Relaxed crystal structures

InIrO (P-4m2), relaxed in r2SCAN:
{"group": "P-4m2", "cell": {"a": 2.979, "c": 18.41}, "sites": [["In", "2g", 0, 0.5, 0.0825], ["In", "2g", 0, 0.5, 0.7415], ["Ir", "2g", 0, 0.5, 0.3567], ["Ir", "2g", 0, 0.5, 0.5469], ["O", "2e", 0, 0, 0.1713], ["O", "2g", 0, 0.5, 0.952]]}

InIrO (P-3), relaxed in r2SCAN:
{"group": "P-3", "cell": {"a": 5.501, "c": 19.788}, "sites": [["In", "2d", "1/3", "2/3", 0.0201], ["In", "2c", 0, 0, 0.1124], ["In", "2d", "2/3", "1/3", 0.134], ["In", "2d", "1/3", "2/3", 0.2448], ["In", "2c", 0, 0, 0.2755], ["In", "2d", "2/3", "1/3", 0.2838], ["O", "6g", 0.3637, 0.3269, 0.0616], ["O", "6g", 0.3108, 0.0109, 0.1907], ["Ir", "2d", "1/3", "2/3", 0.3873], ["Ir", "6g", 0.8364, 0.6703, 0.3906], ["Ir", "1b", 0, 0, 0.5], ["Ir", "3f", 0.5, 0, 0.5]]}

InIrO (P-3), relaxed in r2SCAN:
{"group": "P-3", "cell": {"a": 5.544, "c": 20.179}, "sites": [["In", "2d", "1/3", "2/3", 0.0216], ["In", "2c", 0, 0, 0.1099], ["In", "2d", "2/3", "1/3", 0.1288], ["In", "6g", 0.3236, -0.0223, 0.2768], ["O", "6g", 0.3613, 0.3238, 0.0587], ["O", "6g", 0.3169, 0.0169, 0.179], ["Ir", "2d", "1/3", "2/3", 0.3895], ["Ir", "6g", 0.8386, 0.6662, 0.3938], ["Ir", "1b", 0, 0, 0.5], ["Ir", "3f", 0.5, 0, 0.5]]}

InIrO (P-3), no spin, relaxed in r2SCAN:
{"group": "P-3", "cell": {"a": 5.525, "c": 19.663}, "sites": [["In", "2d", "1/3", "2/3", 0.0209], ["In", "2c", 0, 0, 0.1151], ["In", "2d", "2/3", "1/3", 0.1328], ["In", "6g", 0.3233, 0.3503, 0.2695], ["O", "6g", 0.3606, 0.326, 0.0622], ["O", "6g", 0.3209, 0.0387, 0.1943], ["Ir", "2d", "1/3", "2/3", 0.3869], ["Ir", "6g", 0.8298, 0.6663, 0.3903], ["Ir", "1b", 0, 0, 0.5], ["Ir", "3f", 0.5, 0, 0.5]]}

InIrO (P-3), relaxed in r2SCAN:
{"group": "P-3", "cell": {"a": 5.488, "c": 40.477}, "sites": [["In", "2d", "1/3", "2/3", 0.0084], ["In", "2c", 0, 0, 0.0518], ["In", "2d", "2/3", "1/3", 0.0686], ["In", "2d", "1/3", "2/3", 0.1118], ["In", "2c", 0, 0, 0.1289], ["In", "2d", "2/3", "1/3", 0.1717], ["In", "2d", "1/3", "2/3", 0.1891], ["In", "2c", 0, 0, 0.2354], ["In", "2d", "2/3", "1/3", 0.2482], ["In", "6g", 0.3184, 0.3445, 0.3045], ["O", "6g", 0.37, 0.3335, 0.0302], ["O", "6g", 0.297, 0.0008, 0.0906], ["O", "6g", 0.0375, 0.6673, 0.1509], ["O", "6g", 0.9645, 0.3322, 0.2115], ["Ir", "2d", "1/3", "2/3", 0.363], ["Ir", "6g", 0.8287, 0.6661, 0.3647], ["Ir", "2c", 0, 0, 0.4183], ["Ir", "6g", 0.5015, -0.0013, 0.4184], ["Ir", "2d", "2/3", "1/3", 0.4723], ["Ir", "6g", 0.1646, 0.3331, 0.4727]]}

InIrO (P4/nmm), relaxed in r2SCAN:
{"group": "P4/nmm", "origin": 1, "cell": {"a": 3.691, "c": 6.806}, "sites": [["O", "2a", 0, 0, 0], ["Ir", "2b", 0, 0, 0.5], ["In", "2c", 0, 0.5, 0.1611]]}

InIrO (P-3), relaxed in r2SCAN:
{"group": "P-3", "cell": {"a": 5.483, "c": 41.103}, "sites": [["In", "2c", 0, 0, 0.0511], ["In", "2c", 0, 0, 0.1271], ["In", "2c", 0, 0, 0.233], ["In", "2c", 0, 0, 0.3084], ["In", "2d", "1/3", "2/3", 0.0083], ["In", "2d", "1/3", "2/3", 0.1103], ["In", "2d", "1/3", "2/3", 0.1864], ["In", "2d", "1/3", "2/3", 0.3024], ["In", "2d", "1/3", "2/3", 0.6887], ["In", "2d", "1/3", "2/3", 0.7561], ["In", "2d", "1/3", "2/3", 0.8309], ["In", "2d", "1/3", "2/3", 0.9324], ["Ir", "2c", 0, 0, 0.4196], ["Ir", "2d", "1/3", "2/3", 0.3675], ["Ir", "2d", "1/3", "2/3", 0.5268], ["Ir", "6g", 0.0018, 0.501, 0.5805], ["Ir", "6g", 0.1658, 0.3317, 0.6344], ["Ir", "6g", 0.1665, 0.8332, 0.4729], ["O", "6g", 0.0009, 0.2971, 0.9107], ["O", "6g", 0.0349, 0.3677, 0.7913], ["O", "6g", 0.0364, 0.6665, 0.9702], ["O", "6g", 0.0377, 0.3702, 0.1488]]}

InIrO (R-3), no spin, relaxed in r2SCAN:
{"group": "R-3", "cell": {"a": 5.474, "c": 124.658}, "sites": [["In", "6c", "1/3", "2/3", 0.0027], ["In", "6c", 0, 0, 0.0169], ["In", "6c", "2/3", "1/3", 0.0223], ["In", "6c", "1/3", "2/3", 0.0365], ["In", "6c", 0, 0, 0.0419], ["In", "6c", "2/3", "1/3", 0.0561], ["In", "6c", "1/3", "2/3", 0.0615], ["In", "6c", 0, 0, 0.0764], ["In", "6c", "2/3", "1/3", 0.0811], ["In", "6c", 0, 0, 0.1004], ["In", "6c", "2/3", "1/3", 0.1042], ["In", "6c", "1/3", "2/3", 0.1038], ["O", "18f", 0.37, 0.3335, 0.0098], ["O", "18f", 0.2971, 0.0007, 0.0295], ["O", "18f", 0.037, 0.6676, 0.0492], ["O", "18f", 0.9655, 0.3365, 0.069], ["Ir", "6c", 0, 0, 0.1224], ["Ir", "18f", 0.4997, -0.0004, 0.1225], ["Ir", "6c", "1/3", "2/3", 0.1401], ["Ir", "18f", 0.834, 0.6681, 0.1401], ["Ir", "6c", "2/3", "1/3", 0.1577], ["Ir", "18f", 0.167, 0.3341, 0.1578]]}

InIrO (R-3), relaxed in r2SCAN:
{"group": "R-3", "cell": {"a": 5.474, "c": 124.657}, "sites": [["In", "6c", "1/3", "2/3", 0.0027], ["In", "6c", 0, 0, 0.0169], ["In", "6c", "2/3", "1/3", 0.0223], ["In", "6c", "1/3", "2/3", 0.0365], ["In", "6c", 0, 0, 0.0419], ["In", "6c", "2/3", "1/3", 0.0561], ["In", "6c", "1/3", "2/3", 0.0615], ["In", "6c", 0, 0, 0.0764], ["In", "6c", "2/3", "1/3", 0.0811], ["In", "6c", 0, 0, 0.1004], ["In", "6c", "2/3", "1/3", 0.1042], ["In", "6c", "1/3", "2/3", 0.1038], ["O", "18f", 0.37, 0.3335, 0.0098], ["O", "18f", 0.2971, 0.0007, 0.0295], ["O", "18f", 0.037, 0.6676, 0.0492], ["O", "18f", 0.9655, 0.3365, 0.069], ["Ir", "6c", 0, 0, 0.1224], ["Ir", "18f", 0.4997, -0.0004, 0.1225], ["Ir", "6c", "1/3", "2/3", 0.1401], ["Ir", "18f", 0.834, 0.6681, 0.1401], ["Ir", "6c", "2/3", "1/3", 0.1577], ["Ir", "18f", 0.167, 0.3341, 0.1578]]}

InIrO (P-3), relaxed in r2SCAN:
{"group": "P-3", "cell": {"a": 5.527, "c": 38.992}, "sites": [["In", "2d", "1/3", "2/3", 0.0088], ["In", "2c", 0, 0, 0.0529], ["In", "2d", "2/3", "1/3", 0.0711], ["In", "2d", "1/3", "2/3", 0.1145], ["In", "2c", 0, 0, 0.133], ["In", "2d", "2/3", "1/3", 0.1809], ["In", "2d", "1/3", "2/3", 0.1923], ["In", "2c", 0, 0, 0.2401], ["In", "2d", "2/3", "1/3", 0.2673], ["In", "2d", "1/3", "2/3", 0.2739], ["In", "2c", 0, 0, 0.3226], ["In", "2d", "1/3", "2/3", 0.3841], ["O", "6g", 0.3705, 0.3339, 0.0311], ["O", "6g", 0.2956, -0.0007, 0.0931], ["O", "6g", 0.03, 0.6627, 0.1554], ["O", "6g", 0.9766, 0.3516, 0.2199], ["Ir", "6g", 0.5077, 0.0101, 0.328], ["Ir", "6g", 0.8302, 0.6626, 0.3875], ["Ir", "2d", "2/3", "1/3", 0.4424], ["Ir", "6g", 0.1644, 0.328, 0.4439], ["Ir", "1b", 0, 0, 0.5], ["Ir", "3f", 0.5, 0, 0.5]]}

InIrO (P-1), relaxed in r2SCAN:
{"group": "P-1", "cell": {"a": 5.568, "b": 5.489, "c": 39.796, "alpha": 88.5, "beta": 93.79, "gamma": 120.39}, "sites": [["In", "2i", 0.3361, 0.6657, 0.0087], ["In", "2i", 0.0259, 0.0047, 0.0521], ["In", "2i", 0.7016, 0.336, 0.07], ["In", "2i", 0.392, 0.6745, 0.1128], ["In", "2i", 0.0628, 0.0062, 0.1306], ["In", "2i", 0.7486, 0.3447, 0.1785], ["In", "2i", 0.4183, 0.6773, 0.1892], ["In", "2i", 0.113, 0.0115, 0.2321], ["In", "2i", 0.6138, 0.4272, 0.2702], ["In", "2i", 0.1925, 0.5884, 0.2716], ["In", "2i", -0.0796, -0.0006, 0.3288], ["In", "2i", 0.4199, 0.0001, 0.3334], ["O", "2i", 0.3869, 0.3351, 0.0306], ["O", "2i", 0.6813, 0.0381, 0.0307], ["O", "2i", 0.9795, 0.6322, 0.0305], ["O", "2i", 0.3407, 1.0048, 0.0919], ["O", "2i", 0.0468, 0.3029, 0.0912], ["O", "2i", 0.7482, 0.7099, 0.0913], ["O", "2i", 0.0936, 0.6636, 0.1527], ["O", "2i", 0.4096, 0.3811, 0.1526], ["O", "2i", 0.7123, 0.9791, 0.1529], ["O", "2i", 1.0804, 0.3706, 0.2179], ["O", "2i", 0.735, 0.64, 0.2183], ["O", "2i", 0.4571, 0.039, 0.2101], ["Ir", "2i", -0.0867, 0.4899, 0.3297], ["Ir", "2i", 0.4215, 0.5025, 0.3306], ["Ir", "2i", 0.2749, 0.6557, 0.3888], ["Ir", "2i", 0.7768, 0.6589, 0.3882], ["Ir", "2i", 0.2801, 0.1692, 0.3902], ["Ir", "2i", 0.7851, 0.1685, 0.3904], ["Ir", "2i", 0.639, 0.3304, 0.4451], ["Ir", "2i", 0.1394, 0.3301, 0.4455], ["Ir", "2i", 0.6384, 0.8292, 0.4437], ["Ir", "2i", 0.1377, 0.8295, 0.4436], ["Ir", "1b", 0, 0, 0.5], ["Ir", "1f", 0.5, 0, 0.5], ["Ir", "1g", 0, 0.5, 0.5], ["Ir", "1h", 0.5, 0.5, 0.5]]}

Ir5In (P2/m), no spin, relaxed in r2SCAN:
{"group": "P2/m", "cell": {"a": 4.769, "b": 2.785, "c": 6.775, "beta": 90.22}, "sites": [["Ir", "1a", 0, 0, 0], ["Ir", "2m", 0.3263, 0, 0.6546], ["Ir", "2n", 0.1562, 0.5, 0.3329], ["In", "1e", 0.5, 0.5, 0]]}

InIrO (P-1), relaxed in r2SCAN:
{"group": "P-1", "cell": {"a": 5.477, "b": 5.472, "c": 40.45, "alpha": 86, "beta": 95.75, "gamma": 119.45}, "sites": [["In", "2i", 0.3386, 0.6659, 0.0085], ["In", "2i", 0.034, -0.0099, 0.052], ["In", "2i", 0.7096, 0.32, 0.069], ["In", "2i", 0.405, 0.6443, 0.1125], ["In", "2i", 0.0815, -0.0241, 0.1296], ["In", "2i", 0.7753, 0.2992, 0.173], ["In", "2i", 0.4466, 0.6284, 0.1901], ["In", "2i", 0.1562, -0.0404, 0.2349], ["In", "2i", 0.7919, 0.2845, 0.2512], ["In", "2i", -0.095, 0.8893, 0.3045], ["In", "2i", 0.3336, 0.4923, 0.3045], ["In", "2i", 0.7521, 0.2137, 0.3535], ["O", "2i", 0.3888, 0.3271, 0.0304], ["O", "2i", 0.6852, 0.0301, 0.0304], ["O", "2i", 0.9822, 0.6236, 0.0304], ["O", "2i", 0.3554, -0.016, 0.0913], ["O", "2i", 1.058, 0.2799, 0.091], ["O", "2i", 0.7619, 0.6862, 0.091], ["O", "2i", 0.1279, 0.6344, 0.1517], ["O", "2i", 0.4261, 0.342, 0.152], ["O", "2i", 0.7261, 0.9323, 0.1517], ["O", "2i", 1.0917, 0.2986, 0.2146], ["O", "2i", 0.798, 0.5979, 0.2138], ["O", "2i", 0.4984, 0.001, 0.2094], ["Ir", "2i", 0.4179, 0.0179, 0.2955], ["Ir", "2i", 0.7396, 0.6924, 0.3649], ["Ir", "2i", 0.2528, -0.2952, 0.3629], ["Ir", "2i", 1.2474, 0.1933, 0.3633], ["Ir", "2i", -0.0507, 0.0202, 0.4181], ["Ir", "2i", 0.4479, 0.0164, 0.4181], ["Ir", "2i", -0.0521, 0.5179, 0.4179], ["Ir", "2i", 0.4396, 0.5149, 0.4168], ["Ir", "2i", 0.6483, 0.3382, 0.4723], ["Ir", "2i", 0.1471, 0.3388, 0.4727], ["Ir", "2i", 0.6502, 0.8396, 0.4724], ["Ir", "2i", 0.1493, 0.8391, 0.4728]]}

InIrO (P1), relaxed in r2SCAN:
{"group": "P1", "cell": {"a": 5.472, "b": 5.45, "c": 41.844, "alpha": 91.98, "beta": 90.39, "gamma": 119.84}, "sites": [["In", "1a", 0.3333, 0.6667, 0.0084], ["In", "1a", 0.011, 0.0168, 0.0508], ["In", "1a", 0.6805, 0.3554, 0.0669], ["In", "1a", 0.3582, 0.7054, 0.109], ["In", "1a", 0.0278, 0.0452, 0.1258], ["In", "1a", 0.7058, 0.3954, 0.1671], ["In", "1a", 0.3751, 0.7338, 0.184], ["In", "1a", 0.0535, 0.0871, 0.2326], ["In", "1a", 0.7204, 0.4218, 0.2395], ["In", "1a", 0.3787, 0.8016, 0.2916], ["In", "1a", 0.0833, 0.1317, 0.3455], ["In", "1a", 0.748, 0.4655, 0.3442], ["In", "1a", 0.6637, 0.3271, 0.9922], ["In", "1a", -0.014, -0.0232, 0.9499], ["In", "1a", 0.3164, 0.6381, 0.9337], ["In", "1a", 0.6388, 0.2879, 0.8915], ["In", "1a", -0.0304, -0.0515, 0.875], ["In", "1a", 0.2941, 0.5985, 0.8329], ["In", "1a", 0.626, 0.2606, 0.8168], ["In", "1a", -0.0598, -0.0916, 0.7713], ["In", "1a", 0.2934, 0.5792, 0.7584], ["In", "1a", -0.0064, 0.9235, 0.6654], ["In", "1a", 0.6655, 0.2688, 0.7141], ["In", "1a", 0.3356, 0.5936, 0.6647], ["O", "1a", 0.3755, 0.3417, 0.0298], ["O", "1a", 0.6718, 0.044, 0.0298], ["O", "1a", 0.9691, 0.638, 0.0297], ["O", "1a", 0.3163, 0.032, 0.0884], ["O", "1a", 1.0184, 0.3271, 0.0884], ["O", "1a", 0.7237, 0.7341, 0.0884], ["O", "1a", 0.0711, 0.7191, 0.1467], ["O", "1a", 0.3674, 0.4239, 0.1468], ["O", "1a", 0.6618, 1.0161, 0.1468], ["O", "1a", 1.0132, 0.4023, 0.2056], ["O", "1a", 0.7223, 0.717, 0.2053], ["O", "1a", 0.4057, 0.1083, 0.2058], ["O", "1a", 0.6216, 0.6526, 0.9711], ["O", "1a", 0.3251, 0.9495, 0.9711], ["O", "1a", 0.028, 0.3555, 0.9711], ["O", "1a", 0.6809, 0.9617, 0.9124], ["O", "1a", -0.0227, 0.6656, 0.9126], ["O", "1a", 0.2743, 0.2595, 0.9126], ["O", "1a", 0.9317, 0.2779, 0.8541], ["O", "1a", 0.6327, 0.5682, 0.8538], ["O", "1a", 0.3332, -0.0233, 0.8541], ["O", "1a", -0.0099, 0.578, 0.793], ["O", "1a", 0.2855, 0.2785, 0.794], ["O", "1a", 0.5876, 0.8801, 0.798], ["Ir", "1a", 0.3931, 0.3066, 0.2907], ["Ir", "1a", 0.9031, 0.2727, 0.2907], ["Ir", "1a", 0.8767, 0.7858, 0.2903], ["Ir", "1a", 0.4287, 0.8207, 0.4001], ["Ir", "1a", 0.9287, 0.8196, 0.3991], ["Ir", "1a", 0.43, 0.321, 0.399], ["Ir", "1a", 0.9283, 0.3214, 0.3992], ["Ir", "1a", 0.1089, 0.1745, 0.4517], ["Ir", "1a", 0.6087, 0.1736, 0.4518], ["Ir", "1a", 0.1099, 0.675, 0.4518], ["Ir", "1a", 0.6089, 0.6749, 0.4517], ["Ir", "1a", 0.7895, 0.5284, 0.5041], ["Ir", "1a", 0.2883, 0.5282, 0.5051], ["Ir", "1a", 0.7891, 1.0286, 0.5046], ["Ir", "1a", 0.2888, 1.0284, 0.5046], ["Ir", "1a", 0.4687, 0.8837, 0.5574], ["Ir", "1a", 0.9709, 0.8832, 0.5573], ["Ir", "1a", 0.4686, 0.3807, 0.5574], ["Ir", "1a", 0.9686, 0.3823, 0.558], ["Ir", "1a", 0.1487, 0.236, 0.6108], ["Ir", "1a", 0.6473, 0.2353, 0.6091], ["Ir", "1a", 0.1484, 0.7361, 0.6108], ["Ir", "1a", 0.6484, 0.7353, 0.609], ["Ir", "1a", 0.6714, 0.7726, 0.715]]}

InIrO (P-1), relaxed in r2SCAN:
{"group": "P-1", "cell": {"a": 5.478, "b": 5.455, "c": 41.793, "alpha": 91.06, "beta": 90.16, "gamma": 120.13}, "sites": [["In", "2i", 0.3339, 0.6678, 0.0081], ["In", "2i", 0.006, 0.0105, 0.0505], ["In", "2i", 0.6747, 0.3462, 0.0667], ["In", "2i", 0.3467, 0.6885, 0.1089], ["In", "2i", 0.0144, 0.0241, 0.1254], ["In", "2i", 0.6846, 0.3652, 0.1675], ["In", "2i", 0.3524, 0.701, 0.1837], ["In", "2i", 0.0252, 0.0477, 0.2294], ["In", "2i", 0.6802, 0.368, 0.2418], ["In", "2i", 0.9795, 0.9655, 0.3404], ["In", "2i", 0.6465, 0.3004, 0.3392], ["In", "2i", 0.3263, 0.6618, 0.2887], ["O", "2i", 0.3737, 0.3391, 0.0293], ["O", "2i", 0.6701, 0.0422, 0.0294], ["O", "2i", 0.9675, 0.6361, 0.0293], ["O", "2i", 0.3073, 0.0183, 0.0881], ["O", "2i", 0.0098, 0.3136, 0.088], ["O", "2i", 0.7135, 0.7206, 0.0879], ["O", "2i", 0.0507, 0.6926, 0.1464], ["O", "2i", 0.3513, 0.4006, 0.1466], ["O", "2i", 0.6474, 0.99, 0.1467], ["O", "2i", 0.9849, 0.3734, 0.2053], ["O", "2i", 0.6867, 0.6706, 0.2073], ["O", "2i", 0.3809, 0.0742, 0.2036], ["Ir", "2i", 0.3017, 0.1473, 0.2875], ["Ir", "2i", 0.8361, 0.1468, 0.2875], ["Ir", "2i", 0.3207, 0.6459, 0.3955], ["Ir", "2i", 0.8198, 0.6443, 0.3938], ["Ir", "2i", 0.3212, 0.1458, 0.3947], ["Ir", "2i", 0.8198, 0.1458, 0.3947], ["Ir", "2i", 0.6606, 0.3236, 0.4476], ["Ir", "2i", 0.1606, 0.3236, 0.4471], ["Ir", "2i", 0.6597, 0.8224, 0.4469], ["Ir", "2i", 0.1604, 0.8223, 0.447], ["Ir", "1b", 0, 0, 0.5], ["Ir", "1f", 0.5, 0, 0.5], ["Ir", "1g", 0, 0.5, 0.5], ["Ir", "1h", 0.5, 0.5, 0.5]]}

InIrO (P21/c), relaxed in r2SCAN:
{"group": "P2_1/c", "cell": {"a": 24.179, "b": 5.444, "c": 7.901, "beta": 92.09}, "sites": [["In", "4e", 0.0092, 0.2492, 0.3949], ["In", "4e", 0.114, 0.239, 0.1399], ["In", "4e", 0.1286, 0.7446, 0.9353], ["In", "4e", 0.2293, 0.7142, 0.1853], ["In", "4e", 0.2569, 0.2442, 0.9652], ["In", "4e", 0.3338, 0.5219, 0.7304], ["Ir", "4e", 0.3259, 0.0257, 0.7336], ["Ir", "4e", 0.3908, 0.2493, 0.4881], ["Ir", "4e", 0.3908, 0.749, 0.9878], ["Ir", "4e", 0.4381, 0.5001, 0.244], ["Ir", "4e", 0.4479, 0.0011, 0.2441], ["Ir", "4e", 0.4999, 0.2498, 0.5], ["O", "4e", 0.0254, 0.1023, 0.6552], ["O", "4e", 0.0609, 0.5512, 0.5214], ["O", "4e", 0.0956, 0.1066, 0.3824], ["O", "4e", 0.1444, 0.5936, 0.1981], ["O", "4e", 0.1858, 0.0388, 0.0582], ["O", "4e", 0.2114, 0.5788, 0.9163]]}
